Relaxed structures from a DFT study of interstitial H in a stack of monoclinic HfO2(001) between TiN(111) electrodes

They can include metastable forms and reference structures, such as a clean host or a free molecule. Learned potentials proposed many of the starting structures, and made any amorphous part.

A periodic cell (HHf72N60O144Ti80, net moment 0.8 μB), relaxed in HSE06:
357
Lattice="15.3412 0 0 0 10.3626 0 -0.6477 1.15 25.4566" pbc="T T T"
Ti 14.084 2.774 0.049
Ti 6.423 5.38 0.039
Ti 4.822 7.98 0.036
Ti 14.066 7.979 0.007
Ti 0.266 0.222 0.124
Ti 6.434 0.17 0.114
Ti 1.716 2.719 0.127
Ti 4.856 2.7 0.102
Ti 7.946 2.771 0.119
Ti 9.394 5.335 0.141
Ti 0.223 5.408 0.115
Ti 1.73 7.938 0.148
Ti 7.864 7.961 0.104
Ti 9.393 0.099 0.17
N 11.018 1.02 1.146
N 3.321 3.588 1.147
N 1.817 6.188 1.141
N 4.836 6.194 1.141
N 11.007 6.195 1.121
N 12.515 8.828 1.138
N 1.843 1.008 1.161
N 4.83 1.013 1.179
N 7.916 1.023 1.246
N 14.062 1.049 1.167
N 0.251 3.616 1.181
N 6.391 3.635 1.154
N 9.486 3.599 1.188
N 12.531 3.655 1.156
N 7.916 6.209 1.195
N 14.018 6.238 1.172
N 0.214 8.8 1.176
N 3.306 8.778 1.179
N 6.389 8.768 1.197
N 9.457 8.754 1.198
Ti 3.301 1.835 2.346
Ti 12.544 1.881 2.285
Ti 1.829 4.486 2.309
Ti 4.826 4.455 2.294
Ti 11.023 4.478 2.327
Ti 14.04 4.483 2.325
Ti 3.322 7.033 2.311
Ti 9.446 7.077 2.333
Ti 12.506 7.052 2.266
Ti 4.85 9.645 2.317
Ti 1.798 9.652 2.326
Ti 11.013 9.661 2.347
Ti 14.039 9.663 2.322
Ti 0.268 1.875 2.397
Ti 6.427 1.898 2.384
Ti 9.429 1.912 2.353
Ti 7.89 4.493 2.383
Ti 6.406 7.036 2.36
Ti 0.231 7.078 2.388
Ti 7.923 9.654 2.412
N 12.514 0.174 3.561
N 1.789 2.732 3.597
N 4.846 2.738 3.58
N 7.929 2.76 3.62
N 11.006 2.762 3.581
N 14.04 2.761 3.568
N 0.252 5.328 3.571
N 3.316 5.328 3.578
N 6.379 5.336 3.585
N 9.465 5.338 3.603
N 12.517 5.361 3.56
N 1.783 7.91 3.595
N 4.847 7.908 3.58
N 7.928 7.917 3.611
N 10.999 7.932 3.578
N 14.036 7.942 3.564
N 0.246 10.503 3.582
N 3.312 10.506 3.591
N 6.379 10.519 3.599
N 9.473 10.523 3.609
Ti 1.751 0.948 4.847
Ti 4.874 0.963 4.818
Ti 14.035 1.046 4.818
Ti 7.931 1.062 4.835
Ti 10.989 1.056 4.839
Ti 0.268 3.65 4.78
Ti 3.301 3.586 4.817
Ti 6.365 3.613 4.834
Ti 12.537 3.598 4.833
Ti 1.757 6.136 4.828
Ti 4.862 6.137 4.799
Ti 10.995 6.232 4.842
Ti 14.043 6.231 4.819
Ti 7.941 6.253 4.844
Ti 0.271 8.829 4.798
Ti 3.295 8.766 4.821
Ti 6.366 8.792 4.831
Ti 12.548 8.77 4.824
Ti 9.444 3.603 4.86
Ti 9.445 8.779 4.87
N 0.252 1.838 5.996
N 3.323 1.848 6.015
N 6.383 1.857 6.001
N 9.5 1.894 5.995
N 12.464 1.928 6.025
N 1.803 4.433 5.996
N 4.815 4.489 5.977
N 7.898 4.464 6.031
N 11.003 4.497 6.02
N 14.073 4.472 5.971
N 0.26 7.025 6.005
N 3.325 7.035 6.013
N 6.378 7.034 5.996
N 9.507 7.072 5.998
N 12.476 7.108 6.029
N 1.805 9.608 6.006
N 7.901 9.643 6.033
N 14.071 9.645 5.971
N 4.807 9.668 5.978
N 10.997 9.673 6.005
Ti 4.918 2.796 7.046
Ti 4.925 7.975 7.04
Ti 12.624 10.548 7.042
Ti 1.742 2.74 7.085
Ti 14.072 2.698 7.055
Ti 0.255 5.193 7.11
Ti 3.337 5.298 7.137
Ti 6.38 5.261 7.102
Ti 9.434 5.393 7.091
Ti 12.634 5.373 7.055
Ti 1.752 7.922 7.106
Ti 14.077 7.875 7.075
Ti 0.241 10.378 7.118
Ti 6.378 10.443 7.099
Ti 3.328 10.476 7.14
Ti 9.438 10.578 7.093
Ti 7.938 2.653 7.156
Ti 11.007 2.844 7.245
Ti 7.934 7.835 7.154
Ti 11.001 8.021 7.23
O 13.956 1.048 8.351
O 3.313 3.382 8.357
O 6.275 3.54 8.44
O 14.011 6.258 8.389
O 3.325 8.592 8.367
O 6.27 8.716 8.439
O 7.94 0.882 8.532
O 0.363 3.504 8.454
O 7.926 6.061 8.528
O 0.407 8.628 8.542
O 11.214 8.045 9.243
O 11.233 2.883 9.263
Hf 4.247 1.76 9.628
Hf 4.276 6.964 9.618
Hf 9.57 1.863 9.664
Hf 9.552 7.027 9.662
Hf 14.99 2.05 9.842
Hf 2.21 4.47 9.816
Hf 2.157 9.691 9.814
Hf 7.294 4.516 9.933
Hf 15.002 7.163 9.92
Hf 12.25 9.616 9.881
Hf 7.312 9.695 9.922
Hf 12.298 4.455 9.959
O 5.625 0.499 10.296
O 5.63 5.691 10.31
O 10.698 5.565 10.433
O 0.52 10.709 10.395
O 10.682 10.727 10.417
O 0.62 5.504 10.478
O 13.809 8.57 10.838
O 3.63 3.343 10.939
O 8.759 3.326 10.908
O 13.847 3.39 10.931
O 8.758 8.502 10.911
O 1.102 2.957 11.004
O 3.571 8.504 10.954
O 3.169 0.736 11.141
O 3.183 5.925 11.132
O 8.328 0.752 11.221
O 13.499 0.821 11.184
O 8.323 5.938 11.222
O 13.531 6.021 11.151
O 1.058 8.457 11.352
O 6.352 3.574 11.6
O 6.336 8.737 11.576
O 11.495 3.616 11.829
O 11.495 8.778 11.822
Hf 4.721 4.769 12.126
Hf 4.739 9.976 12.102
Hf 14.923 9.957 12.113
Hf 9.864 4.794 12.209
Hf 9.878 9.969 12.211
Hf -0.123 4.674 12.261
Hf 12.723 7.341 12.55
Hf 2.453 7.391 12.544
Hf 7.582 2.217 12.557
Hf 12.738 2.218 12.589
Hf 2.382 2.285 12.593
Hf 7.567 7.404 12.564
O 5.98 1.003 12.93
O 5.969 6.182 12.947
O 0.689 6.443 12.891
O 0.847 0.947 12.978
O 11.075 1.056 12.962
O 1.682 4.161 13.047
O 11.07 6.221 12.977
O 4.116 3.287 13.511
O 4.051 8.509 13.509
O 14.249 8.475 13.517
O 14.355 3.206 13.565
O 9.154 3.299 13.552
O 9.135 8.479 13.56
O 3.618 0.637 13.734
O 3.603 5.881 13.747
O 8.714 0.658 13.816
O 8.709 5.842 13.816
O 13.845 5.758 13.822
O 13.817 10.968 13.821
O 6.744 8.178 14.347
O 6.788 2.971 14.353
O 1.71 8.146 14.383
O 11.972 2.9 14.47
O 11.957 8.055 14.479
Hf 5.121 1.802 14.744
O 1.903 2.497 14.738
Hf 0.045 1.694 14.834
Hf 10.267 1.771 14.786
Hf 5.115 6.942 14.751
Hf 10.263 6.945 14.8
Hf -0.008 6.981 14.762
Hf 2.77 4.319 15.035
Hf 2.933 9.611 15.117
Hf 8.023 4.368 15.195
Hf 13.161 4.359 15.23
Hf 13.121 9.526 15.208
Hf 8.005 9.554 15.202
O 1.174 5.501 15.489
O 11.449 5.47 15.55
O 11.443 10.651 15.537
O 6.378 5.558 15.556
O 1.175 10.487 15.596
O 6.348 10.728 15.569
O 4.457 3.255 16.133
O 14.717 3.239 16.187
O 9.585 3.26 16.173
O 4.327 8.435 16.179
O 9.567 8.44 16.184
O 14.698 8.435 16.196
O 4.014 5.906 16.389
O 9.118 5.911 16.434
O 3.977 11.073 16.399
O 9.114 11.093 16.415
O 14.218 5.92 16.456
O 14.238 11.095 16.467
O 7.207 3.604 16.991
O 7.187 8.776 17.008
O 12.394 3.703 17.124
O 2.154 3.751 17.057
H 2.098 8.824 17.064
O 12.386 8.875 17.117
Hf 5.548 4.772 17.347
Hf 0.463 4.825 17.402
Hf 10.681 4.803 17.408
Hf 0.386 10 17.449
Hf 5.56 9.991 17.392
Hf 10.673 9.974 17.4
Hf 3.307 2.246 17.768
Hf 8.45 2.212 17.815
Hf 3.387 7.327 17.836
Hf 8.443 7.384 17.835
Hf 13.577 2.235 17.861
Hf 13.567 7.389 17.862
O 1.658 1.045 18.129
O 11.868 1.109 18.127
O 1.631 6.348 18.1
O 11.857 6.303 18.145
O 6.815 0.992 18.223
O 6.794 6.174 18.227
O 4.877 3.335 18.767
O 9.998 3.312 18.783
O -0.2 3.352 18.795
O -0.209 8.527 18.816
O 4.899 8.505 18.773
O 9.994 8.504 18.805
O 9.544 5.844 19.046
O 4.414 5.885 19.038
O 9.534 11.015 19.012
O 4.445 11.052 19.026
O 14.697 5.875 19.08
O 14.672 11.041 19.08
O 2.542 2.933 19.632
O 7.623 2.976 19.609
O 2.524 8.173 19.588
O 7.639 8.14 19.655
O 12.856 2.853 19.753
O 12.838 8.049 19.774
Hf 11.141 1.733 19.999
Hf 6.011 1.767 20.021
Hf 6.039 6.934 20.038
Hf 11.129 6.929 20.037
Hf 0.886 1.798 20.063
Hf 0.877 7.004 20.06
Hf 3.719 4.374 20.426
Hf 8.897 4.357 20.446
Hf 3.731 9.584 20.413
Hf 8.883 9.585 20.446
Hf 14.023 4.39 20.468
Hf 14.005 9.569 20.509
O 12.33 5.492 20.718
O 12.322 10.653 20.745
O 2.099 5.576 20.774
O 2.1 10.738 20.786
O 7.28 5.584 20.964
O 7.243 10.758 20.962
O 10.534 3.296 21.335
O 0.204 3.235 21.432
O 5.284 3.228 21.385
O 5.311 8.421 21.38
O 10.456 8.467 21.407
O 0.182 8.406 21.481
O 9.945 11.07 21.565
O 4.908 5.84 21.709
O -0.263 5.871 21.739
O 9.953 5.887 21.665
O -0.268 11.051 21.721
O 4.877 11.057 21.664
O 8.087 3.469 22.176
O 2.921 3.66 22.217
O 2.973 8.858 22.241
O 8.01 8.703 22.288
O 13.256 3.823 22.367
O 13.253 9.046 22.477
Hf 6.428 4.59 22.627
Hf 6.345 9.848 22.649
Hf 1.284 4.776 22.717
Hf 11.529 4.78 22.707
Hf 11.445 9.939 22.721
Hf 1.318 9.946 22.754
Hf 14.031 2.041 22.899
Hf 4.107 7.337 22.942
Hf 14.063 7.264 22.948
Hf 4.016 2.153 22.972
Hf 9.667 2.307 22.964
Hf 9.424 7.463 22.96
O 12.106 1.463 23.153
O 12.149 6.626 23.209
O 2.257 1.252 23.343
O 2.486 6.278 23.324
O 5.641 3.136 24.089
O 5.704 8.326 24.103
O -0.152 3.061 24.236
O 7.302 5.612 24.192
O 4.489 10.834 24.3
O 7.222 10.775 24.258
O 10.099 10.954 24.263
O 8.698 2.962 24.561
Ti 11.919 1.301 25.286
Ti 2.637 6.422 25.338
Ti 11.921 6.494 25.306
Ti 2.652 1.196 25.377
Ti 10.385 3.899 25.434
Ti 10.333 9.119 25.424
